Relaxed structures from a DFT study of Hf(N(CH3)2)2 adsorbed on Si-terminated HfSi(210) (axes b < c < a)

They can include metastable forms and reference structures, such as a clean host or a free molecule. Learned potentials proposed many of the starting structures, and made any amorphous part.

A slab (C4H12Hf25N2Si24), relaxed in rev-vdW-DF2 with the first 20 atoms held:
67
Lattice="11.48 0 0 -4.7718 9.3161 0 0 0 25" pbc="T T F"
Si 0.788 1.233 6
Si 4.815 4.577 6
Si -1.598 5.891 6
Si 2.429 9.235 6
Hf 9.566 1.217 6.156
Hf 3.223 2.393 6.156
Hf 7.18 5.875 6.156
Hf 0.837 7.051 6.156
Hf 6.514 2.595 6.669
Hf 0.172 3.771 6.669
Hf 4.129 7.253 6.669
Hf -2.214 8.428 6.669
Si 4.923 0.411 6.825
Si 8.95 3.754 6.825
Si 2.537 5.069 6.825
Si 6.564 8.412 6.825
Si 2.329 3.303 8.543
Si 7.395 4.618 8.543
Si -0.057 7.961 8.543
Si 5.009 9.276 8.543
Hf 4.691 4.649 8.719
Hf 2.31 9.242 8.748
Hf 0.736 1.112 8.754
Hf -1.652 5.765 8.754
Hf 4.021 1.321 9.231
Hf 9.187 2.478 9.246
Hf 1.651 6.003 9.242
Hf 6.782 7.143 9.247
Si 0.072 3.765 9.335
Si -2.321 8.412 9.344
Si 6.478 2.486 9.351
Si 4.07 7.186 9.427
Si 4.891 3.317 10.999
Hf 2.224 3.352 11.183
Hf 7.302 4.512 11.227
Hf -0.158 8.003 11.185
Hf 4.979 9.206 11.201
Si -0.137 2.084 11.327
Si -2.553 6.726 11.333
Si 2.568 7.994 11.387
Hf 1.567 0.071 11.61
Hf -0.803 4.747 11.606
Hf 6.739 1.288 11.77
Hf 4.362 5.825 11.844
Si 9.076 2.564 12.029
Si 1.551 5.879 12.037
Si 6.649 7.237 12.031
Si 3.94 1.215 12.119
Hf 5.194 3.254 13.509
N 6.533 1.706 14.147
N 4.399 5.2 14.132
H 2.988 3.589 14.304
H 0.901 9.093 14.259
H 7.281 3.661 14.606
H 5.965 6.534 14.614
H 2.306 5.155 14.676
C 6.374 0.409 14.821
H 8.467 2.4 14.804
C 3.242 4.577 14.788
C 7.386 2.594 14.944
H 2.569 9.194 14.892
C 5.014 6.184 15.036
H 4.36 7.064 15.18
H 5.978 0.54 15.848
H 3.432 4.391 15.865
H 7.132 2.536 16.02
H 5.204 5.743 16.036

A slab (C4H12Hf25N2Si24), relaxed in rev-vdW-DF2 with the first 20 atoms held:
67
Lattice="11.48 0 0 -4.7718 9.3161 0 0 0 25" pbc="T T F"
Si 0.788 1.233 6
Si 4.815 4.577 6
Si -1.598 5.891 6
Si 2.429 9.235 6
Hf 9.566 1.217 6.156
Hf 3.223 2.393 6.156
Hf 7.18 5.875 6.156
Hf 0.837 7.051 6.156
Hf 6.514 2.595 6.669
Hf 0.172 3.771 6.669
Hf 4.129 7.253 6.669
Hf -2.214 8.428 6.669
Si 4.923 0.411 6.825
Si 8.95 3.754 6.825
Si 2.537 5.069 6.825
Si 6.564 8.412 6.825
Si 2.329 3.303 8.543
Si 7.395 4.618 8.543
Si -0.057 7.961 8.543
Si 5.009 9.276 8.543
Hf 4.695 4.584 8.748
Hf 2.305 9.307 8.719
Hf 0.733 1.107 8.754
Hf -1.65 5.77 8.754
Hf 4.036 1.345 9.242
Hf 9.168 2.485 9.247
Hf 1.635 5.979 9.231
Hf 6.802 7.136 9.246
Si 0.065 3.754 9.344
Si -2.314 8.423 9.336
Si 6.456 2.528 9.427
Si 4.093 7.144 9.351
Si 2.506 7.976 10.999
Hf 2.227 3.345 11.185
Hf 7.364 4.548 11.201
Hf -0.162 8.01 11.183
Hf 4.916 9.17 11.227
Si -0.167 2.069 11.333
Si -2.523 6.742 11.328
Si 4.953 3.335 11.386
Hf 1.582 0.089 11.606
Hf -0.819 4.729 11.61
Hf 6.748 1.167 11.844
Hf 4.353 5.946 11.768
Si 3.937 1.221 12.037
Si 9.035 2.579 12.031
Si 6.689 7.223 12.029
Si 1.555 5.873 12.118
Hf 2.81 7.912 13.509
N 6.783 0.54 14.132
N 4.144 6.363 14.151
H 3.279 4.436 14.256
H 0.609 8.238 14.304
H 8.343 1.882 14.615
H 4.9 8.314 14.614
H 4.69 0.484 14.672
C 3.986 5.063 14.817
H 6.082 7.048 14.806
C 0.856 9.228 14.787
H 4.952 4.528 14.878
C 5.003 7.246 14.948
C 7.393 1.526 15.036
H 6.735 2.403 15.181
H 3.598 5.188 15.847
H 1.046 9.045 15.863
H 7.585 1.086 16.036
H 4.751 7.186 16.024

A slab (C4H12Hf25N2Si24), relaxed in rev-vdW-DF2 with the first 20 atoms held:
67
Lattice="11.48 0 0 -4.7718 9.3161 0 0 0 25" pbc="T T F"
Si 0.788 1.233 6
Si 4.815 4.577 6
Si -1.598 5.891 6
Si 2.429 9.235 6
Hf 9.566 1.217 6.156
Hf 3.223 2.393 6.156
Hf 7.18 5.875 6.156
Hf 0.837 7.051 6.156
Hf 6.514 2.595 6.669
Hf 0.172 3.771 6.669
Hf 4.129 7.253 6.669
Hf -2.214 8.428 6.669
Si 4.923 0.411 6.825
Si 8.95 3.754 6.825
Si 2.537 5.069 6.825
Si 6.564 8.412 6.825
Si 2.329 3.303 8.543
Si 7.395 4.618 8.543
Si -0.057 7.961 8.543
Si 5.009 9.276 8.543
Hf 4.692 4.586 8.743
Hf 2.302 9.288 8.723
Hf 0.731 1.111 8.763
Hf -1.65 5.767 8.759
Hf 4.031 1.345 9.245
Hf 1.642 5.981 9.224
Hf 6.803 7.141 9.241
Hf 9.173 2.485 9.255
Si 0.069 3.755 9.345
Si -2.31 8.427 9.343
Si 6.461 2.526 9.388
Si 4.091 7.149 9.365
Si 2.533 7.965 11.045
Hf 2.222 3.33 11.181
Hf 7.361 4.546 11.199
Hf -0.152 8.014 11.205
Hf 4.932 9.196 11.2
Si -2.53 6.749 11.335
Si -0.175 2.072 11.355
Si 4.939 3.362 11.375
Hf 1.59 0.098 11.616
Hf -0.847 4.715 11.608
Hf 6.738 1.194 11.661
Hf 4.32 5.971 11.819
Si 6.676 7.229 12.021
Si 3.975 1.221 12.062
Si 9.006 2.564 12.073
Si 1.528 5.837 12.053
Hf 2.401 7.841 13.643
N 4.025 6.46 14.07
H 3.295 4.489 14.305
H 4.494 8.521 14.425
H 5.839 7.447 14.688
C 3.915 5.217 14.85
C 4.743 7.491 14.823
H 6.52 0.608 15.028
H 4.909 4.767 15.019
N 0.916 7.969 15.017
H -0.152 6.171 15.098
H 4.756 0.568 15.216
H -1.168 7.64 15.177
C 5.684 0.03 15.495
C -0.205 7.193 15.498
H 3.443 5.405 15.834
H 4.491 7.459 15.9
H 5.828 0.091 16.591
H -0.214 7.136 16.604

A slab (C4H12Hf25N2Si24), relaxed in rev-vdW-DF2 with the first 20 atoms held:
67
Lattice="11.48 0 0 -4.7718 9.3161 0 0 0 25" pbc="T T F"
Si 0.788 1.233 6
Si 4.815 4.577 6
Si -1.598 5.891 6
Si 2.429 9.235 6
Hf 9.566 1.217 6.156
Hf 3.223 2.393 6.156
Hf 7.18 5.875 6.156
Hf 0.837 7.051 6.156
Hf 6.514 2.595 6.669
Hf 0.172 3.771 6.669
Hf 4.129 7.253 6.669
Hf -2.214 8.428 6.669
Si 4.923 0.411 6.825
Si 8.95 3.754 6.825
Si 2.537 5.069 6.825
Si 6.564 8.412 6.825
Si 2.329 3.303 8.543
Si 7.395 4.618 8.543
Si -0.057 7.961 8.543
Si 5.009 9.276 8.543
Hf 2.301 9.281 8.745
Hf 0.728 1.115 8.758
Hf 4.692 4.618 8.755
Hf -1.653 5.767 8.758
Hf 4.025 1.354 9.191
Hf 1.649 5.99 9.248
Hf 6.787 7.145 9.249
Hf 9.183 2.48 9.267
Si 6.465 2.52 9.402
Si 0.078 3.765 9.353
Si 4.064 7.189 9.351
Si -2.33 8.437 9.392
Hf -0.144 7.986 11.125
Hf 2.243 3.393 11.169
Hf 7.401 4.532 11.194
Hf 5.003 9.182 11.195
Si 4.994 3.391 11.319
Si -2.531 6.722 11.308
Si 2.571 7.993 11.293
Si -0.106 2.054 11.366
Hf -0.773 4.75 11.638
Hf 4.346 5.923 11.62
Hf 6.722 1.219 11.834
Hf 1.666 0.04 11.864
Si 3.978 1.318 11.871
Si 9.077 2.538 12.09
Si 1.623 5.868 12.078
Si 6.653 7.178 12.064
Hf -0.341 8.969 13.761
N 6.268 0.811 14.077
N -2.501 9.1 14.108
H 5.466 2.762 14.343
H 2.391 8.203 14.302
H 1.696 1.799 14.393
H -1.782 7.106 14.358
H -3.5 7.271 14.648
H 8.22 0.24 14.749
C 6.159 2.07 14.844
C -2.543 7.806 14.797
C 2.402 9.197 14.785
C 1.582 0.823 14.89
H 7.144 2.567 14.925
H 0.502 0.606 14.982
H 2 0.904 15.913
H 5.79 1.882 15.872
H -2.345 7.911 15.882
H 2.114 9.086 15.851
